Relaxed structures from a DFT study of Zn on Ga's site at the Ga core of the 90° Shockley partial in GaAs (F-43m)

They can include metastable forms and reference structures, such as a clean host or a free molecule. Learned potentials proposed many of the starting structures, and made any amorphous part.

The defect in the dipole's cell (As288Ga287Zn, charge +2, net moment 1 μB), relaxed in r2SCAN:
576
Lattice="19.6274 -19.6999 0.0151 21.968 19.6999 -0.0305 0 0 16.0337" pbc="T T T"
As 10.98 -10.264 0.015
As 17.968 -10.248 0.007
As 24.879 -10.232 0.002
Ga 20.287 -9.433 0.005
As 20.32 -6.974 0.011
As 27.199 -6.984 0.005
Ga 8.596 -6.151 0.01
Ga 22.637 -6.15 0.008
Ga 29.503 -6.194 0.024
Ga 15.695 -6.141 0.005
As 8.512 -3.69 0.002
As 15.814 -3.679 0.004
As 22.756 -3.691 0.009
As 29.559 -3.739 0.016
Ga 18.177 -2.866 0.011
Ga 25.076 -2.862 -0.001
As 3.499 -0.416 0.003
As 18.493 -0.419 0.019
Ga 20.828 0.425 -0.004
Ga 7.904 0.467 0.017
As 35.451 2.825 -0.003
As 21.135 2.871 0.006
As 14.378 3.014 0.02
Ga 23.47 3.706 0
Ga 16.662 3.767 0.019
As 30.602 6.097 0.028
As 16.718 6.198 0.018
As 23.58 6.16 0.001
Ga 32.939 6.947 -0.006
Ga 12.148 7.012 -0.004
Ga 19.014 7 0.006
Ga 25.911 6.969 0.002
As 12.137 9.434 -0.003
As 19.028 9.444 0.007
As 25.946 9.43 -0.004
Ga 14.436 10.221 0.034
Ga 28.272 10.245 0.005
Ga 21.325 10.267 -0.005
As 21.284 12.722 -0.013
As 28.246 12.712 -0.015
Ga 16.691 13.471 -0.008
Ga 23.587 13.541 -0.02
Ga 18.853 16.801 -0.027
Ga 30.587 3.613 0.083
As 14.406 12.656 0.073
Ga 31.871 -3.013 0.216
Ga 13.894 0.637 0.305
As 32.43 -0.624 0.722
Ga 11.664 0.654 1.372
As 34.725 -0.615 1.733
As 12.24 -3.582 1.886
Ga 24.314 0.426 1.938
Ga 39.288 0.434 1.949
As 10.991 2.966 1.925
Ga 6.493 3.766 1.948
As 21.986 19.277 1.946
As 16.993 -16.814 1.999
Ga 19.296 -15.982 1.998
As 19.174 -13.531 2.004
As 26.049 -13.497 1.989
Ga 14.472 -12.747 2.011
Ga 21.476 -12.711 1.999
As 14.465 -10.264 2.008
As 21.439 -10.257 2.005
As 28.305 -10.238 1.999
Ga 30.616 -9.492 2.011
Ga 9.817 -9.413 2.025
Ga 16.799 -9.433 2.013
Ga 23.738 -9.428 2.008
As 30.605 -7.069 2.014
As 16.834 -6.963 2.022
As 23.765 -6.977 2.01
As 9.829 -6.921 2.009
Ga 19.172 -6.152 2.017
Ga 26.069 -6.169 2.006
Ga 12.175 -6.074 1.958
As 5.024 -3.682 2.008
As 19.295 -3.69 2.025
As 26.16 -3.714 2.004
Ga 35.105 -3.033 2.006
Ga 21.634 -2.857 2.009
Ga 28.464 -2.931 2.016
Ga 7.344 -2.829 2.035
Ga 14.68 -2.82 1.999
As 28.783 -0.475 1.952
As 21.953 -0.409 1.993
Ga 4.631 0.43 2.017
As 4.247 2.875 1.984
As 17.719 2.874 2.024
As 24.632 2.871 1.992
Ga 34.158 3.569 2.003
Ga 20.026 3.704 2.017
Ga 27.007 3.665 1.999
Ga 13.234 3.858 1.986
As 27.086 6.133 2
As 34.103 6.068 1.989
As 20.13 6.157 2.011
As 13.281 6.266 2.017
Ga 29.435 6.932 2.038
Ga 8.699 7.038 1.961
Ga 15.589 7.004 2.022
Ga 22.439 6.987 2.006
As 15.587 9.435 2.033
As 22.473 9.444 2.001
As 29.461 9.419 2.009
Ga 17.879 10.25 2.012
Ga 24.788 10.265 1.998
As 17.836 12.695 2.007
As 24.761 12.727 1.988
Ga 20.122 13.528 1.993
Ga 27.078 13.553 1.99
As 20.011 15.981 1.976
Ga 22.291 16.818 1.966
Ga 32.891 -6.294 2.12
As 7.029 -0.362 2.124
As 15.174 -0.401 2.103
Ga 17.48 0.422 2.062
As 31.709 2.768 2.136
As 32.853 -3.865 2.242
Ga 31.03 0.396 2.452
As 11.673 -0.365 3.677
Ga 11.14 -2.784 3.93
As 38.082 -0.428 3.891
Ga 27.636 0.404 3.906
Ga 35.696 0.416 3.868
Ga 9.884 3.845 3.935
As 20.446 -16.821 4.003
Ga 22.73 -15.983 4.002
As 15.678 -13.541 4.01
As 22.618 -13.537 4.006
Ga 18 -12.716 4.007
Ga 24.905 -12.711 4.004
As 10.983 -10.276 4.021
As 17.969 -10.256 4.012
As 24.863 -10.268 4.01
Ga 27.154 -9.463 4.006
Ga 13.303 -9.4 4.007
Ga 20.288 -9.439 4.011
As 20.322 -6.981 4.016
As 27.154 -7.034 4.012
As 13.323 -6.909 3.993
Ga 29.464 -6.327 4.017
Ga 22.635 -6.151 4.013
Ga 15.678 -6.116 4.028
Ga 8.666 -6.047 4.015
As 29.456 -3.914 4.005
As 36.238 -3.764 4.028
As 22.75 -3.696 4.012
As 15.772 -3.647 4.046
As 8.682 -3.534 4.007
Ga 3.787 -2.889 4
Ga 18.156 -2.851 4.031
Ga 25.066 -2.875 4.005
As 3.451 -0.431 3.971
As 25.332 -0.422 3.981
Ga 1.127 0.426 3.968
Ga 20.862 0.423 4.034
As 28.146 2.825 4.026
As 14.285 2.89 3.975
As 21.153 2.872 4.015
As 35.423 2.857 3.989
As 7.608 3.019 3.979
Ga 16.592 3.698 4.019
Ga 23.487 3.702 4.002
Ga 37.761 3.701 3.968
As 16.684 6.149 4.024
As 23.595 6.162 4.004
As 9.851 6.263 3.955
Ga 32.941 6.931 4.004
Ga 12.145 7.04 4.017
Ga 18.987 6.968 4.014
Ga 25.926 6.98 4.002
As 19.014 9.418 4.011
As 25.967 9.449 3.998
As 12.132 9.461 4.019
Ga 14.444 10.207 4.045
Ga 21.312 10.251 4.005
Ga 28.298 10.281 4.005
As 21.273 12.706 3.997
As 28.3 12.767 3.99
Ga 16.691 13.487 4.019
Ga 23.574 13.527 3.989
As 23.458 15.983 3.974
Ga 18.853 16.82 3.971
As 18.507 -0.407 4.096
Ga 14.019 0.431 4.087
Ga 30.57 3.604 4.131
As 30.596 6.089 4.07
As 14.424 12.633 4.082
Ga 31.665 -3.04 4.246
Ga 8.011 0.628 4.167
As 31.148 -0.637 4.773
Ga 10.395 0.644 5.472
As 28.844 -0.622 5.765
As 34.782 -0.479 5.918
Ga 39.243 0.422 5.907
As 10.946 2.978 5.931
As 21.965 19.28 5.927
As 16.966 -16.823 6.006
Ga 19.276 -15.991 6.008
As 19.161 -13.537 6.015
As 26.048 -13.497 6.017
Ga 14.51 -12.704 6.016
Ga 21.467 -12.718 6.014
As 21.429 -10.264 6.018
As 14.483 -10.234 6.01
As 28.307 -10.242 6.008
Ga 30.61 -9.469 6.038
Ga 9.816 -9.417 6.024
Ga 16.814 -9.424 6.017
Ga 23.729 -9.438 6.013
As 16.848 -6.963 6.019
As 23.75 -6.99 6.019
As 30.603 -7.043 6.044
As 9.826 -6.926 6.018
Ga 19.183 -6.152 6.021
Ga 26.055 -6.199 6.02
Ga 12.166 -6.069 6.012
As 26.121 -3.754 6.018
As 5 -3.71 5.998
As 19.305 -3.695 6.024
As 12.216 -3.573 6.01
Ga 28.42 -3.025 5.991
Ga 7.314 -2.859 5.987
Ga 21.643 -2.863 6.02
Ga 35.08 -2.941 6.015
As 6.809 -0.423 6.005
As 21.964 -0.416 6.035
Ga 4.495 0.434 5.98
Ga 24.29 0.437 6.008
As 4.242 2.886 5.989
As 17.696 2.868 6.026
As 24.615 2.879 6.016
Ga 13.259 3.743 5.994
Ga 20.017 3.692 6.015
Ga 26.974 3.693 6.004
Ga 34.24 3.686 6.033
Ga 6.5 3.766 6.017
As 20.124 6.149 6.016
As 34.158 6.147 6.007
As 13.261 6.183 6.006
As 27.075 6.152 6.014
Ga 8.704 7.028 5.973
Ga 15.564 6.974 6.029
Ga 22.437 6.975 6.008
Ga 29.42 6.959 6.046
As 15.577 9.411 6.046
As 22.469 9.433 6.007
As 29.455 9.436 6.017
Ga 17.873 10.226 6.015
Ga 24.785 10.25 6.002
As 17.839 12.67 6.01
As 24.751 12.711 5.992
Ga 20.117 13.528 5.998
Ga 27.067 13.53 5.988
As 20.004 15.985 5.981
Ga 22.285 16.82 5.975
Ga 32.899 -6.283 6.096
Ga 14.628 -2.787 6.067
Ga 17.311 0.427 6.088
As 31.912 2.822 6.149
As 32.867 -3.851 6.173
As 14.904 -0.333 6.219
Ga 32.554 0.442 6.456
As 10.144 -0.412 7.699
Ga 10.812 -2.812 7.923
As 25.495 -0.421 7.946
Ga 27.891 0.416 7.901
Ga 35.935 0.39 7.875
Ga 9.853 3.818 7.939
As 20.442 -16.824 8.009
Ga 22.732 -15.992 8.017
As 15.682 -13.532 8.023
As 22.626 -13.537 8.015
Ga 18.002 -12.709 8.024
Ga 24.904 -12.673 8.011
As 10.98 -10.264 8.033
As 17.968 -10.249 8.026
As 24.878 -10.232 8.017
Ga 13.309 -9.417 8.018
Ga 20.287 -9.433 8.024
Ga 27.181 -9.432 8.016
As 20.32 -6.974 8.029
As 27.199 -6.986 8.024
As 13.344 -6.937 8.002
Ga 8.592 -6.154 8.02
Ga 22.637 -6.15 8.025
Ga 29.503 -6.194 8.041
Ga 15.694 -6.14 8.026
As 36.23 -3.791 8.002
As 8.503 -3.695 8.009
As 15.81 -3.679 8.03
As 22.756 -3.691 8.026
As 29.56 -3.739 8.033
Ga 3.801 -2.887 8.009
Ga 18.174 -2.867 8.032
Ga 25.076 -2.862 8.017
As 3.438 -0.431 7.999
As 18.489 -0.42 8.05
As 38.234 -0.436 7.952
Ga 1.097 0.418 7.984
Ga 7.862 0.428 8.011
Ga 20.826 0.423 8.02
As 35.451 2.825 8.015
As 7.627 2.894 7.995
As 21.133 2.869 8.025
As 28.183 2.853 7.985
As 14.366 3.002 8.027
Ga 23.468 3.704 8.018
Ga 37.762 3.711 7.997
Ga 16.651 3.759 8.03
As 30.602 6.097 8.044
As 9.839 6.237 7.972
As 16.712 6.191 8.032
As 23.579 6.158 8.018
Ga 32.94 6.947 8.012
Ga 12.141 7.003 8.004
Ga 19.008 6.994 8.021
Ga 25.91 6.967 8.018
As 12.134 9.427 8.011
As 19.023 9.439 8.023
As 25.944 9.427 8.012
Ga 14.433 10.217 8.049
Ga 28.27 10.242 8.021
Ga 21.321 10.262 8.011
As 21.278 12.716 8.003
As 28.242 12.707 8.002
Ga 16.69 13.469 8.008
Ga 23.579 13.533 7.996
As 23.467 15.99 7.98
Ga 18.852 16.8 7.99
Ga 30.587 3.613 8.1
As 14.405 12.653 8.089
Ga 31.872 -3.013 8.234
Ga 13.883 0.623 8.308
As 32.432 -0.624 8.74
Ga 11.614 0.683 9.292
As 34.728 -0.616 9.752
As 12.212 -3.551 9.903
As 10.993 2.984 9.901
As 16.992 -16.817 10.018
Ga 19.295 -15.985 10.02
As 19.175 -13.533 10.022
As 26.044 -13.496 10.002
Ga 14.472 -12.747 10.028
Ga 21.478 -12.714 10.021
As 14.465 -10.263 10.025
As 21.439 -10.259 10.024
As 28.308 -10.253 10.018
Ga 30.615 -9.496 10.026
Ga 9.815 -9.41 10.04
Ga 16.799 -9.434 10.032
Ga 23.738 -9.429 10.024
As 30.604 -7.072 10.03
As 16.834 -6.963 10.041
As 23.765 -6.978 10.027
As 9.824 -6.917 10.024
Ga 19.172 -6.153 10.035
Ga 26.07 -6.17 10.024
Ga 12.163 -6.052 9.975
As 4.996 -3.713 10.024
As 19.294 -3.691 10.044
As 26.161 -3.715 10.021
Ga 35.106 -3.034 10.023
Ga 7.306 -2.86 10.028
Ga 21.634 -2.858 10.027
Ga 28.465 -2.931 10.033
Ga 14.66 -2.819 10.018
As 28.784 -0.475 9.968
As 6.915 -0.432 10.03
As 21.954 -0.411 10.013
Ga 4.576 0.4 9.995
Ga 24.314 0.426 9.956
Ga 39.289 0.431 9.972
As 4.253 2.862 9.998
As 17.706 2.871 10.039
As 24.632 2.87 10.01
Ga 34.159 3.569 10.021
Ga 20.017 3.699 10.033
Ga 27.007 3.665 10.016
Ga 6.5 3.769 9.984
Ga 13.236 3.863 9.993
As 27.086 6.132 10.017
As 34.103 6.068 10.007
As 20.124 6.152 10.027
As 13.28 6.269 10.027
Ga 8.701 7.019 9.981
Ga 15.588 7.004 10.036
Ga 22.433 6.981 10.023
As 15.586 9.434 10.048
As 22.466 9.437 10.018
As 29.46 9.419 10.026
Ga 17.878 10.249 10.028
Ga 24.78 10.253 10.015
As 17.835 12.694 10.024
As 24.747 12.712 10.005
Ga 20.12 13.526 10.01
Ga 27.061 13.531 10.007
As 20.009 15.98 9.994
Ga 22.289 16.816 9.986
As 21.986 19.275 9.975
Ga 32.89 -6.295 10.136
As 15.137 -0.4 10.129
Ga 17.452 0.42 10.086
Ga 29.435 6.932 10.054
As 31.71 2.769 10.153
As 32.853 -3.866 10.259
Ga 31.031 0.396 10.469
As 11.526 -0.326 11.694
As 38.088 -0.428 11.916
Ga 27.637 0.404 11.923
Ga 35.7 0.416 11.888
Ga 9.891 3.798 11.922
As 20.451 -16.826 12.022
Ga 22.741 -16 12.02
As 15.679 -13.543 12.026
As 22.623 -13.548 12.024
Ga 18.001 -12.718 12.025
Ga 24.905 -12.709 12.019
As 10.98 -10.273 12.038
As 17.97 -10.258 12.029
As 24.864 -10.268 12.026
Ga 27.157 -9.469 12.022
Ga 13.301 -9.397 12.021
Ga 20.289 -9.44 12.028
As 20.323 -6.982 12.033
As 27.156 -7.039 12.029
As 13.319 -6.903 12.003
Ga 29.465 -6.328 12.033
Ga 22.636 -6.153 12.03
Ga 15.675 -6.114 12.045
Ga 8.655 -6.045 12.028
As 29.456 -3.916 12.022
As 36.24 -3.764 12.046
As 22.752 -3.698 12.028
As 8.654 -3.54 12.016
Ga 3.784 -2.89 12.02
Ga 18.151 -2.851 12.046
Ga 25.067 -2.875 12.021
Ga 11.1 -2.771 11.956
As 3.465 -0.431 12.006
As 25.335 -0.422 11.997
Ga 1.143 0.42 11.998
Zn 7.588 0.645 12.027
As 28.146 2.825 12.043
As 14.269 2.892 11.991
As 21.149 2.87 12.031
As 35.423 2.857 12.007
As 7.627 3.01 11.991
Ga 16.584 3.693 12.035
Ga 23.484 3.7 12.019
Ga 37.761 3.7 11.986
As 16.68 6.146 12.039
As 9.859 6.229 11.976
As 23.592 6.16 12.021
Ga 32.94 6.933 12.02
Ga 12.143 7.038 12.028
Ga 18.984 6.965 12.03
Ga 25.924 6.977 12.019
As 19.012 9.416 12.028
As 25.964 9.445 12.015
As 12.131 9.459 12.034
Ga 21.31 10.249 12.022
Ga 28.294 10.277 12.022
As 21.271 12.704 12.014
As 28.293 12.76 12.005
Ga 16.691 13.487 12.036
Ga 23.572 13.525 12.007
As 23.457 15.98 11.993
Ga 18.855 16.82 11.991
As 15.766 -3.644 12.061
As 18.496 -0.407 12.112
Ga 13.947 0.431 12.092
Ga 20.855 0.422 12.05
Ga 30.57 3.605 12.148
As 30.596 6.09 12.087
Ga 14.443 10.206 12.061
As 14.424 12.632 12.099
Ga 31.666 -3.041 12.262
As 31.148 -0.638 12.789
As 28.844 -0.623 13.781
Ga 10.851 0.668 13.771
As 34.78 -0.479 13.935
Ga 39.255 0.422 13.931
As 16.969 -16.823 14.024
Ga 19.281 -15.994 14.023
As 19.164 -13.54 14.032
As 26.049 -13.488 14.035
Ga 14.509 -12.704 14.031
Ga 21.471 -12.722 14.028
As 21.431 -10.267 14.034
As 14.483 -10.235 14.022
As 28.312 -10.249 14.024
Ga 9.814 -9.414 14.041
Ga 16.814 -9.425 14.032
Ga 23.73 -9.44 14.03
As 16.849 -6.963 14.033
As 23.751 -6.992 14.036
As 9.82 -6.922 14.034
Ga 19.183 -6.152 14.036
Ga 26.055 -6.199 14.034
Ga 12.163 -6.074 14.024
As 26.121 -3.754 14.034
As 5.006 -3.71 14.016
As 19.305 -3.695 14.037
As 12.213 -3.577 14.015
Ga 28.421 -3.026 14.007
Ga 7.317 -2.854 14.014
Ga 21.643 -2.864 14.035
Ga 35.08 -2.942 14.032
As 6.915 -0.42 14.044
As 21.965 -0.417 14.047
Ga 4.58 0.405 14.009
Ga 24.291 0.437 14.022
As 4.266 2.867 14.004
As 17.691 2.87 14.043
As 24.614 2.88 14.031
As 10.975 3.048 13.977
Ga 20.014 3.692 14.031
Ga 26.973 3.693 14.021
Ga 34.239 3.686 14.049
Ga 6.512 3.779 14.002
Ga 13.3 3.785 14.02
As 20.123 6.149 14.033
As 34.157 6.148 14.023
As 13.272 6.214 14.025
As 27.074 6.152 14.031
Ga 8.709 7.017 13.986
Ga 15.577 6.987 14.046
Ga 22.436 6.975 14.025
As 22.469 9.433 14.024
As 29.454 9.436 14.034
Ga 17.878 10.232 14.032
Ga 24.784 10.25 14.019
As 17.843 12.675 14.028
As 24.752 12.711 14.009
Ga 20.12 13.531 14.016
Ga 27.067 13.532 14.004
As 20.009 15.988 14
Ga 22.291 16.823 13.995
As 21.982 19.282 13.959
Ga 30.612 -9.469 14.054
As 30.603 -7.043 14.061
Ga 32.9 -6.283 14.113
Ga 14.622 -2.783 14.081
Ga 17.294 0.43 14.1
Ga 29.419 6.96 14.063
As 15.582 9.421 14.063
As 32.867 -3.852 14.19
As 14.876 -0.324 14.224
As 31.911 2.822 14.166
Ga 32.553 0.442 14.472
As 10.194 -0.439 15.815
Ga 27.891 0.416 15.917
Ga 35.934 0.391 15.891
As 20.45 -16.824 16.025
Ga 22.741 -15.995 16.017
As 15.682 -13.531 16.038
As 22.63 -13.54 16.031
Ga 18.002 -12.709 16.038
Ga 24.906 -12.673 16.03
Ga 13.31 -9.422 16.031
Ga 27.181 -9.429 16.027
As 13.347 -6.944 16.011
As 36.23 -3.789 16.02
Ga 3.817 -2.875 16.027
Ga 10.839 -2.857 15.953
As 25.494 -0.421 15.962
As 38.232 -0.436 15.968
Ga 1.137 0.42 16.011
As 7.639 2.919 15.999
As 28.183 2.853 16.001
Ga 37.762 3.711 16.012
Ga 9.868 3.831 16.009
As 9.846 6.248 15.996
As 23.48 15.999 15.999
